Relaxed structures from a DFT study of these cases:
- acetic acid adsorbed on bare Pt(111)
- the reaction AcOH → OAc* + H* (by O-H scission; AcOH = acetic acid) on bare Pt(111)
- the reaction AcOH → C2H3O2* + H* (by C-H scission; AcOH = acetic acid) on bare Pt(111)

They can include metastable forms and reference structures, such as a clean host or a free molecule. Learned potentials proposed many of the starting structures, and made any amorphous part.

A slab (C2H4O2Pt64), relaxed in r2SCAN+rVV10 with the first 32 atoms held:
72
Lattice="11.1024 0 0 -5.5512 9.615 0 0 0 25" pbc="T T F"
Pt 0 1.602 6
Pt 2.776 1.602 6
Pt 5.551 1.602 6
Pt 8.327 1.602 6
Pt -1.388 4.006 6
Pt 1.388 4.006 6
Pt 4.163 4.006 6
Pt 6.939 4.006 6
Pt -2.776 6.41 6
Pt 0 6.41 6
Pt 2.776 6.41 6
Pt 5.551 6.41 6
Pt -4.163 8.814 6
Pt -1.388 8.814 6
Pt 1.388 8.814 6
Pt 4.163 8.814 6
Pt 1.388 0.801 8.266
Pt 4.163 0.801 8.266
Pt 6.939 0.801 8.266
Pt 9.715 0.801 8.266
Pt 0 3.205 8.266
Pt 2.776 3.205 8.266
Pt 5.551 3.205 8.266
Pt 8.327 3.205 8.266
Pt -1.388 5.609 8.266
Pt 1.388 5.609 8.266
Pt 4.163 5.609 8.266
Pt 6.939 5.609 8.266
Pt -2.776 8.012 8.266
Pt 0 8.012 8.266
Pt 2.776 8.012 8.266
Pt 5.551 8.012 8.266
Pt 0.001 0 10.502
Pt 2.78 0.003 10.508
Pt 8.329 0.001 10.51
Pt -1.386 2.405 10.502
Pt 1.39 2.405 10.508
Pt 4.168 2.404 10.507
Pt 6.946 2.403 10.5
Pt -2.771 4.82 10.532
Pt 0.005 4.809 10.509
Pt 2.778 4.812 10.508
Pt 5.552 4.808 10.506
Pt -4.15 7.208 10.532
Pt -1.4 7.204 10.547
Pt 1.388 7.216 10.503
Pt 4.165 7.217 10.501
Pt 0.005 9.613 10.502
Pt 0.008 1.607 12.792
Pt 2.784 1.613 12.792
Pt 5.561 1.608 12.789
Pt 8.336 1.605 12.79
Pt -1.364 3.99 12.78
Pt 1.401 4.008 12.793
Pt 4.166 4.008 12.79
Pt 6.934 3.99 12.772
Pt 0.042 6.411 12.791
Pt 2.784 6.415 12.792
Pt 5.533 6.412 12.772
Pt -4.167 8.843 12.78
Pt -1.365 8.849 12.789
Pt 1.404 8.821 12.793
Pt 4.17 8.82 12.792
Pt -2.757 6.421 12.874
H -0.949 7.433 14.758
O -3.013 6.282 15.011
O -1.149 7.334 15.733
C -2.277 6.703 15.912
C -2.648 6.505 17.341
H 7.496 6.001 17.411
H -1.872 5.916 17.831
H -2.687 7.474 17.838

A slab (C2H4O2Pt64), relaxed in r2SCAN+rVV10 with the first 32 atoms held:
72
Lattice="11.1024 0 0 -5.5512 9.615 0 0 0 25" pbc="T T F"
Pt 0 1.602 6
Pt 2.776 1.602 6
Pt 5.551 1.602 6
Pt 8.327 1.602 6
Pt -1.388 4.006 6
Pt 1.388 4.006 6
Pt 4.163 4.006 6
Pt 6.939 4.006 6
Pt -2.776 6.41 6
Pt 0 6.41 6
Pt 2.776 6.41 6
Pt 5.551 6.41 6
Pt -4.163 8.814 6
Pt -1.388 8.814 6
Pt 1.388 8.814 6
Pt 4.163 8.814 6
Pt 1.388 0.801 8.266
Pt 4.163 0.801 8.266
Pt 6.939 0.801 8.266
Pt 9.715 0.801 8.266
Pt 0 3.205 8.266
Pt 2.776 3.205 8.266
Pt 5.551 3.205 8.266
Pt 8.327 3.205 8.266
Pt -1.388 5.609 8.266
Pt 1.388 5.609 8.266
Pt 4.163 5.609 8.266
Pt 6.939 5.609 8.266
Pt -2.776 8.012 8.266
Pt 0 8.012 8.266
Pt 2.776 8.012 8.266
Pt 5.551 8.012 8.266
Pt 2.771 0.001 10.502
Pt 11.1 0 10.502
Pt 1.385 2.401 10.511
Pt 4.157 2.398 10.503
Pt 6.933 2.403 10.508
Pt 9.714 2.399 10.502
Pt -0.001 4.801 10.502
Pt 2.769 4.804 10.504
Pt 5.546 4.803 10.508
Pt 8.324 4.803 10.509
Pt -1.394 7.207 10.508
Pt 1.384 7.222 10.533
Pt 4.161 7.205 10.508
Pt 6.936 7.21 10.509
Pt 0.008 9.605 10.533
Pt 2.766 9.608 10.523
Pt -0.007 1.596 12.792
Pt 2.763 1.598 12.795
Pt 5.531 1.617 12.784
Pt 8.326 1.615 12.773
Pt -1.396 3.997 12.793
Pt 1.381 3.994 12.794
Pt 4.154 3.999 12.792
Pt 6.93 4.003 12.793
Pt -2.791 6.398 12.794
Pt -0.021 6.375 12.777
Pt 2.782 6.383 12.785
Pt 5.548 6.4 12.793
Pt -4.173 8.807 12.793
Pt -1.425 8.808 12.78
Pt 4.177 8.804 12.773
Pt 1.365 8.798 12.854
O 1.622 8.963 15.055
H -0.08 6.837 15.38
H -1.025 8.307 15.387
C -0.272 7.75 15.958
C 0.972 8.548 16.011
H -0.638 7.51 16.951
O 1.395 8.825 17.243
H 2.208 9.349 17.156

A slab (C2H4O2Pt64), relaxed in r2SCAN+rVV10 with the first 32 atoms held:
72
Lattice="11.1024 0 0 -5.5512 9.615 0 0 0 25" pbc="T T F"
Pt 0 1.602 6
Pt 2.776 1.602 6
Pt 5.551 1.602 6
Pt 8.327 1.602 6
Pt -1.388 4.006 6
Pt 1.388 4.006 6
Pt 4.163 4.006 6
Pt 6.939 4.006 6
Pt -2.776 6.41 6
Pt 0 6.41 6
Pt 2.776 6.41 6
Pt 5.551 6.41 6
Pt -4.163 8.814 6
Pt -1.388 8.814 6
Pt 1.388 8.814 6
Pt 4.163 8.814 6
Pt 1.388 0.801 8.266
Pt 4.163 0.801 8.266
Pt 6.939 0.801 8.266
Pt 9.715 0.801 8.266
Pt 0 3.205 8.266
Pt 2.776 3.205 8.266
Pt 5.551 3.205 8.266
Pt 8.327 3.205 8.266
Pt -1.388 5.609 8.266
Pt 1.388 5.609 8.266
Pt 4.163 5.609 8.266
Pt 6.939 5.609 8.266
Pt -2.776 8.012 8.266
Pt 0 8.012 8.266
Pt 2.776 8.012 8.266
Pt 5.551 8.012 8.266
Pt 2.778 0.001 10.509
Pt 1.387 2.402 10.509
Pt 4.166 2.4 10.508
Pt 6.942 2.401 10.501
Pt 9.712 2.403 10.503
Pt -2.774 4.82 10.537
Pt 0.002 4.805 10.511
Pt 2.774 4.808 10.508
Pt 5.549 4.803 10.505
Pt -4.153 7.205 10.529
Pt -1.403 7.2 10.546
Pt 1.384 7.213 10.5
Pt 4.161 7.213 10.5
Pt 0 9.609 10.503
Pt 2.773 9.614 10.509
Pt 5.549 9.613 10.501
Pt 0 1.599 12.792
Pt 2.776 1.604 12.792
Pt 5.552 1.597 12.791
Pt 8.327 1.596 12.791
Pt -1.372 3.978 12.787
Pt 1.393 3.999 12.795
Pt 4.158 4.001 12.789
Pt 6.925 3.98 12.776
Pt 0.029 6.403 12.797
Pt 2.772 6.409 12.789
Pt 5.526 6.405 12.767
Pt -4.174 8.833 12.776
Pt -1.374 8.836 12.79
Pt 1.391 8.809 12.791
Pt 4.162 8.812 12.789
Pt -2.761 6.408 12.878
H -0.693 6.347 14.812
O -3.073 6.393 15.004
O -0.955 6.327 15.79
C -2.249 6.345 15.928
C -2.717 6.288 17.343
H 7.309 6.42 17.384
H -2.443 5.317 17.759
H -2.207 7.052 17.928

A slab (C2H4O2Pt64), relaxed in r2SCAN+rVV10 with the first 32 atoms held:
72
Lattice="11.1024 0 0 -5.5512 9.615 0 0 0 25" pbc="T T F"
Pt 0 1.602 6
Pt 2.776 1.602 6
Pt 5.551 1.602 6
Pt 8.327 1.602 6
Pt -1.388 4.006 6
Pt 1.388 4.006 6
Pt 4.163 4.006 6
Pt 6.939 4.006 6
Pt -2.776 6.41 6
Pt 0 6.41 6
Pt 2.776 6.41 6
Pt 5.551 6.41 6
Pt -4.163 8.814 6
Pt -1.388 8.814 6
Pt 1.388 8.814 6
Pt 4.163 8.814 6
Pt 1.388 0.801 8.266
Pt 4.163 0.801 8.266
Pt 6.939 0.801 8.266
Pt 9.715 0.801 8.266
Pt 0 3.205 8.266
Pt 2.776 3.205 8.266
Pt 5.551 3.205 8.266
Pt 8.327 3.205 8.266
Pt -1.388 5.609 8.266
Pt 1.388 5.609 8.266
Pt 4.163 5.609 8.266
Pt 6.939 5.609 8.266
Pt -2.776 8.012 8.266
Pt 0 8.012 8.266
Pt 2.776 8.012 8.266
Pt 5.551 8.012 8.266
Pt 2.776 0.004 10.513
Pt 5.553 0 10.502
Pt 8.328 0 10.51
Pt 1.388 2.405 10.508
Pt 4.165 2.405 10.509
Pt 6.942 2.403 10.5
Pt 9.714 2.402 10.5
Pt -2.775 4.819 10.527
Pt 0.004 4.81 10.507
Pt 2.777 4.813 10.508
Pt 5.549 4.811 10.508
Pt -4.148 7.207 10.543
Pt -1.401 7.207 10.54
Pt 1.388 7.217 10.502
Pt 4.167 7.217 10.503
Pt -5.551 9.614 10.501
Pt 0.003 1.606 12.79
Pt 2.779 1.618 12.798
Pt 5.555 1.609 12.791
Pt 8.33 1.606 12.79
Pt -1.371 3.992 12.769
Pt 1.395 4.01 12.792
Pt 4.16 4.01 12.792
Pt 6.927 3.992 12.772
Pt 0.03 6.415 12.782
Pt 2.778 6.419 12.791
Pt 5.526 6.415 12.786
Pt -4.173 8.846 12.795
Pt -1.369 8.847 12.789
Pt 1.392 8.822 12.793
Pt 4.166 8.822 12.791
Pt -2.777 6.427 12.875
H -3.015 8.477 14.776
O -2.713 6.132 15.009
O -2.922 8.256 15.749
C -2.757 6.973 15.916
C -2.594 6.552 17.336
H -2.64 5.47 17.41
H -1.624 6.905 17.689
H -3.36 7.021 17.952

A slab (C2H4O2Pt64), relaxed in r2SCAN+rVV10 with the first 32 atoms held:
72
Lattice="11.1024 0 0 -5.5512 9.615 0 0 0 25" pbc="T T F"
Pt 0 1.602 6
Pt 2.776 1.602 6
Pt 5.551 1.602 6
Pt 8.327 1.602 6
Pt -1.388 4.006 6
Pt 1.388 4.006 6
Pt 4.163 4.006 6
Pt 6.939 4.006 6
Pt -2.776 6.41 6
Pt 0 6.41 6
Pt 2.776 6.41 6
Pt 5.551 6.41 6
Pt -4.163 8.814 6
Pt -1.388 8.814 6
Pt 1.388 8.814 6
Pt 4.163 8.814 6
Pt 1.388 0.801 8.266
Pt 4.163 0.801 8.266
Pt 6.939 0.801 8.266
Pt 9.715 0.801 8.266
Pt 0 3.205 8.266
Pt 2.776 3.205 8.266
Pt 5.551 3.205 8.266
Pt 8.327 3.205 8.266
Pt -1.388 5.609 8.266
Pt 1.388 5.609 8.266
Pt 4.163 5.609 8.266
Pt 6.939 5.609 8.266
Pt -2.776 8.012 8.266
Pt 0 8.012 8.266
Pt 2.776 8.012 8.266
Pt 5.551 8.012 8.266
Pt 0.005 0 10.5
Pt 5.553 0.002 10.508
Pt 8.33 0.002 10.508
Pt -1.388 2.406 10.508
Pt 1.39 2.415 10.528
Pt 4.168 2.406 10.507
Pt 6.941 2.409 10.508
Pt -2.772 4.813 10.502
Pt 0.016 4.803 10.542
Pt 2.764 4.802 10.54
Pt 5.552 4.813 10.502
Pt -4.161 7.212 10.51
Pt -1.387 7.211 10.501
Pt 1.39 7.216 10.513
Pt 4.168 7.211 10.502
Pt -2.775 9.614 10.5
Pt -0.008 1.589 12.774
Pt 2.796 1.588 12.772
Pt 5.561 1.606 12.792
Pt 8.327 1.606 12.793
Pt -1.41 4.011 12.786
Pt 4.197 4.01 12.783
Pt 6.945 4.014 12.79
Pt -2.77 6.419 12.791
Pt -0.007 6.441 12.794
Pt 2.797 6.441 12.786
Pt 5.559 6.418 12.793
Pt -4.157 8.818 12.79
Pt -1.382 8.818 12.789
Pt 1.394 8.829 12.796
Pt 4.17 8.82 12.79
Pt 1.39 4.021 12.876
H 1.137 6.084 14.764
O 1.457 3.743 15.013
O 1.244 5.872 15.739
C 1.423 4.592 15.913
C 1.627 4.182 17.331
H 1.418 3.123 17.446
H 2.674 4.365 17.584
H 1.01 4.785 17.994

A slab (C2H4O2Pt64), relaxed in r2SCAN+rVV10 with the first 32 atoms held:
72
Lattice="11.1024 0 0 -5.5512 9.615 0 0 0 25" pbc="T T F"
Pt 0 1.602 6
Pt 2.776 1.602 6
Pt 5.551 1.602 6
Pt 8.327 1.602 6
Pt -1.388 4.006 6
Pt 1.388 4.006 6
Pt 4.163 4.006 6
Pt 6.939 4.006 6
Pt -2.776 6.41 6
Pt 0 6.41 6
Pt 2.776 6.41 6
Pt 5.551 6.41 6
Pt -4.163 8.814 6
Pt -1.388 8.814 6
Pt 1.388 8.814 6
Pt 4.163 8.814 6
Pt 1.388 0.801 8.266
Pt 4.163 0.801 8.266
Pt 6.939 0.801 8.266
Pt 9.715 0.801 8.266
Pt 0 3.205 8.266
Pt 2.776 3.205 8.266
Pt 5.551 3.205 8.266
Pt 8.327 3.205 8.266
Pt -1.388 5.609 8.266
Pt 1.388 5.609 8.266
Pt 4.163 5.609 8.266
Pt 6.939 5.609 8.266
Pt -2.776 8.012 8.266
Pt 0 8.012 8.266
Pt 2.776 8.012 8.266
Pt 5.551 8.012 8.266
Pt 0.001 0 10.501
Pt 2.776 0.001 10.509
Pt 5.549 0 10.5
Pt 8.326 0.006 10.513
Pt -1.388 2.406 10.509
Pt 1.39 2.404 10.5
Pt 4.162 2.403 10.5
Pt 6.938 2.406 10.509
Pt -2.776 4.812 10.508
Pt -0.003 4.811 10.509
Pt 2.775 4.82 10.528
Pt 5.555 4.811 10.507
Pt -4.164 7.216 10.502
Pt -1.385 7.217 10.502
Pt 1.402 7.207 10.543
Pt 4.15 7.208 10.54
Pt 0 1.61 12.792
Pt 2.775 1.606 12.79
Pt 5.549 1.606 12.79
Pt 8.326 1.62 12.799
Pt -1.394 4.01 12.795
Pt 1.374 3.992 12.773
Pt 4.178 3.993 12.77
Pt 6.942 4.011 12.793
Pt -2.774 6.419 12.792
Pt -0.028 6.415 12.787
Pt 5.579 6.416 12.781
Pt -4.162 8.822 12.792
Pt -1.389 8.822 12.791
Pt 1.375 8.847 12.794
Pt 4.179 8.849 12.788
Pt 2.771 6.428 12.876
H 2.508 8.478 14.772
O 2.825 6.136 15.013
O 2.599 8.262 15.746
C 2.765 6.979 15.917
C 2.879 6.56 17.342
H 3.111 5.501 17.402
H 1.935 6.767 17.847
H 3.65 7.154 17.833

A slab (C2H4O2Pt64), relaxed in r2SCAN+rVV10 with the first 32 atoms held:
72
Lattice="11.1024 0 0 -5.5512 9.615 0 0 0 25" pbc="T T F"
Pt 0 1.602 6
Pt 2.776 1.602 6
Pt 5.551 1.602 6
Pt 8.327 1.602 6
Pt -1.388 4.006 6
Pt 1.388 4.006 6
Pt 4.163 4.006 6
Pt 6.939 4.006 6
Pt -2.776 6.41 6
Pt 0 6.41 6
Pt 2.776 6.41 6
Pt 5.551 6.41 6
Pt -4.163 8.814 6
Pt -1.388 8.814 6
Pt 1.388 8.814 6
Pt 4.163 8.814 6
Pt 1.388 0.801 8.266
Pt 4.163 0.801 8.266
Pt 6.939 0.801 8.266
Pt 9.715 0.801 8.266
Pt 0 3.205 8.266
Pt 2.776 3.205 8.266
Pt 5.551 3.205 8.266
Pt 8.327 3.205 8.266
Pt -1.388 5.609 8.266
Pt 1.388 5.609 8.266
Pt 4.163 5.609 8.266
Pt 6.939 5.609 8.266
Pt -2.776 8.012 8.266
Pt 0 8.012 8.266
Pt 2.776 8.012 8.266
Pt 5.551 8.012 8.266
Pt 2.783 0.008 10.499
Pt 8.325 0.005 10.509
Pt 11.096 0.008 10.496
Pt 1.388 2.409 10.503
Pt 4.169 2.404 10.498
Pt 6.943 2.4 10.504
Pt 9.707 2.406 10.518
Pt -2.773 4.812 10.539
Pt -0.007 4.807 10.515
Pt 2.774 4.813 10.504
Pt 5.559 4.811 10.531
Pt -4.163 7.212 10.521
Pt 1.389 7.215 10.495
Pt 4.192 7.2 10.548
Pt 0.004 9.606 10.499
Pt -1.416 7.198 10.554
Pt 0.024 1.607 12.789
Pt 2.777 1.618 12.796
Pt 5.53 1.589 12.787
Pt 8.328 1.562 12.836
Pt -1.332 4.018 12.824
Pt 1.398 4.012 12.796
Pt 4.145 3.995 12.779
Pt 6.899 3.979 12.787
Pt 0.034 6.421 12.794
Pt 2.755 6.417 12.792
Pt 5.529 6.43 12.845
Pt -2.742 6.458 12.846
Pt -1.366 8.85 12.792
Pt 1.39 8.816 12.799
Pt 4.154 8.842 12.787
Pt -4.159 8.866 12.754
H 8.335 3.216 13.672
O -3.029 6.405 14.907
O 5.801 6.402 14.908
C 6.938 6.409 15.465
C 6.933 6.452 16.965
H -4.312 7.49 17.271
H 6.101 5.867 17.351
H -3.221 6.096 17.357

A slab (C2H4O2Pt64), relaxed in r2SCAN+rVV10 with the first 32 atoms held:
72
Lattice="11.1024 0 0 -5.5512 9.615 0 0 0 25" pbc="T T F"
Pt 0 1.602 6
Pt 2.776 1.602 6
Pt 5.551 1.602 6
Pt 8.327 1.602 6
Pt -1.388 4.006 6
Pt 1.388 4.006 6
Pt 4.163 4.006 6
Pt 6.939 4.006 6
Pt -2.776 6.41 6
Pt 0 6.41 6
Pt 2.776 6.41 6
Pt 5.551 6.41 6
Pt -4.163 8.814 6
Pt -1.388 8.814 6
Pt 1.388 8.814 6
Pt 4.163 8.814 6
Pt 1.388 0.801 8.266
Pt 4.163 0.801 8.266
Pt 6.939 0.801 8.266
Pt 9.715 0.801 8.266
Pt 0 3.205 8.266
Pt 2.776 3.205 8.266
Pt 5.551 3.205 8.266
Pt 8.327 3.205 8.266
Pt -1.388 5.609 8.266
Pt 1.388 5.609 8.266
Pt 4.163 5.609 8.266
Pt 6.939 5.609 8.266
Pt -2.776 8.012 8.266
Pt 0 8.012 8.266
Pt 2.776 8.012 8.266
Pt 5.551 8.012 8.266
Pt 2.768 0.005 10.5
Pt 5.547 0.004 10.497
Pt 1.378 2.409 10.5
Pt 4.157 2.42 10.513
Pt 6.935 2.402 10.496
Pt 9.709 2.405 10.493
Pt -2.782 4.818 10.517
Pt -0.003 4.829 10.538
Pt 2.772 4.816 10.525
Pt 5.539 4.815 10.522
Pt -4.159 7.201 10.541
Pt -1.389 7.206 10.541
Pt 1.368 7.2 10.548
Pt 4.151 7.213 10.515
Pt 2.767 9.61 10.499
Pt 5.543 9.612 10.498
Pt -0.013 1.604 12.793
Pt 2.759 1.614 12.792
Pt 5.538 1.609 12.789
Pt 8.31 1.605 12.789
Pt -1.392 3.969 12.765
Pt 1.363 3.988 12.785
Pt 4.146 3.972 12.839
Pt 6.934 3.985 12.768
Pt -2.803 6.443 12.838
Pt 2.734 6.447 12.833
Pt 5.553 6.444 12.826
Pt 1.378 8.838 12.783
Pt 4.147 8.849 12.789
Pt -4.191 8.854 12.792
Pt -1.404 8.861 12.77
Pt -0.013 6.411 12.939
H 4.149 5.606 13.695
O -2.612 6.182 15.009
C -0.202 6.478 14.992
H -0.2 7.547 15.234
C -1.483 5.916 15.454
H 0.638 5.982 15.472
O -1.389 5.09 16.49
H -2.282 4.765 16.687
